Relaxed structures: R-3m GeSb2Te4(0001) on I4/mmm Bi2O2Se(103)

6 cells of GeSb2Te4(0001) on 3 of Bi2O2Se(103), with [2-1-10] along [3-1-1]; the film is strained by +4.2% and +0.1% in the plane and −2.5% along its normal. The learned potential PET-MAD placed the film on the substrate, for up to three pairs of terminations. DFT then relaxed up to 6 Å on each side of the interface, with the rest of the substrate held and the rest of the film rigid, and the same atoms of each slab alone.

The strained slab of R-3m GeSb2Te4(0001) alone (12 Ge, 24 Sb and 48 Te atoms), relaxed in r2SCAN+rVV10:
84
Lattice="1.9422 8.4443 0 -11.6535 0 0 0 0 38.4" pbc="T T F"
Te -10.551 0.117 7.216
Te -6.343 1.524 7.216
Te -2.134 2.932 7.216
Te -9.579 4.339 7.216
Te -5.371 5.747 7.216
Te -1.163 7.154 7.216
Sb -1.355 0.556 8.876
Sb -8.8 1.964 8.876
Sb -4.592 3.371 8.876
Sb -0.384 4.779 8.876
Sb -7.829 6.186 8.876
Sb -3.621 7.593 8.876
Te -3.861 0.984 10.842
Te 0.347 2.392 10.842
Te -7.098 3.799 10.842
Te -2.89 5.206 10.842
Te 1.318 6.614 10.842
Te -6.127 8.021 10.842
Ge -10.54 0.003 12.496
Ge -6.332 1.41 12.496
Ge -2.124 2.818 12.496
Ge -9.569 4.225 12.496
Ge -5.361 5.632 12.496
Ge -1.152 7.04 12.496
Te -1.362 0.458 14.155
Te -8.808 1.866 14.155
Te -4.599 3.273 14.155
Te -0.391 4.681 14.155
Te -7.836 6.088 14.155
Te -3.628 7.495 14.155
Sb -3.851 0.915 16.122
Sb 0.357 2.322 16.122
Sb -7.088 3.73 16.122
Sb -2.88 5.137 16.122
Sb 1.328 6.545 16.122
Sb -6.117 7.952 16.122
Te -6.325 1.365 17.774
Te -2.117 2.772 17.774
Te -9.562 4.18 17.774
Te -5.354 5.587 17.774
Te -1.146 6.995 17.774
Te -8.591 8.402 17.774
Te -1.363 0.503 20.624
Te -8.809 1.911 20.624
Te -4.601 3.318 20.624
Te -0.392 4.726 20.624
Te -7.838 6.133 20.624
Te -3.629 7.54 20.624
Sb -3.846 0.964 22.28
Sb 0.362 2.371 22.28
Sb -7.083 3.779 22.28
Sb -2.875 5.186 22.28
Sb 1.333 6.593 22.28
Sb -6.112 8.001 22.28
Te -10.534 0.003 24.244
Te -6.326 1.41 24.244
Te -2.118 2.818 24.244
Te -9.563 4.225 24.244
Te -5.355 5.633 24.244
Te -1.146 7.04 24.244
Ge -1.368 0.472 25.906
Ge -8.814 1.879 25.906
Ge -4.605 3.287 25.906
Ge -0.397 4.694 25.906
Ge -7.842 6.101 25.906
Ge -3.634 7.509 25.906
Te -3.841 0.889 27.53
Te 0.367 2.297 27.53
Te -7.078 3.704 27.53
Te -2.87 5.111 27.53
Te 1.338 6.519 27.53
Te -6.107 7.926 27.53
Sb -6.327 1.325 29.508
Sb -2.119 2.732 29.508
Sb -9.564 4.14 29.508
Sb -5.356 5.547 29.508
Sb -1.148 6.954 29.508
Sb -8.593 8.362 29.508
Te -1.356 0.348 31.161
Te -8.801 1.755 31.161
Te -4.593 3.163 31.161
Te -0.385 4.57 31.161
Te -7.83 5.977 31.161
Te -3.622 7.385 31.161
